Relaxed surfaces of SnTeK2O6 (R3)

Miller indices refer to the conventional cell with roughly a = 5.4 Å, c = 18.3 Å. A slab's termination, or an adsorbate's site, needn't be the most stable one. Unless it was free, the lattice is the bulk crystal's, which may come from another functional.

A (0001) slab (6 K, 18 O, 3 Sn and 3 Te atoms), relaxed in r2SCAN with the first 12 atoms held:
30
Lattice="5.4277 0 0 -2.7138 4.7005 0 0 0 32.862" pbc="T T F"
K 0 0 12.939
K 0 3.134 13.852
O 1.555 0.217 15.328
O 4.463 1.238 15.328
O 2.124 3.246 15.328
Sn 2.714 1.567 16.387
Te 0 0 16.498
O 3.849 0.278 17.59
O 1.03 1.229 17.59
O 3.263 3.194 17.59
K 0 3.134 19.01
K 2.714 1.567 19.923
K 0 0 7.946
O 2.145 0.096 9.237
O 4.272 1.81 9.237
O 1.724 2.795 9.237
Sn 0 3.134 10.329
Te 2.714 1.567 10.386
O 3.278 0.071 11.498
O 1.137 1.826 11.498
O 3.727 2.803 11.498
O -0.588 1.669 21.395
O 1.562 3.357 21.395
O -0.974 4.375 21.395
Sn 0 0 22.491
Te 0 3.134 22.547
O 0.553 1.641 23.653
O -1.569 3.401 23.653
O 1.016 4.358 23.653
K 2.714 1.567 24.927
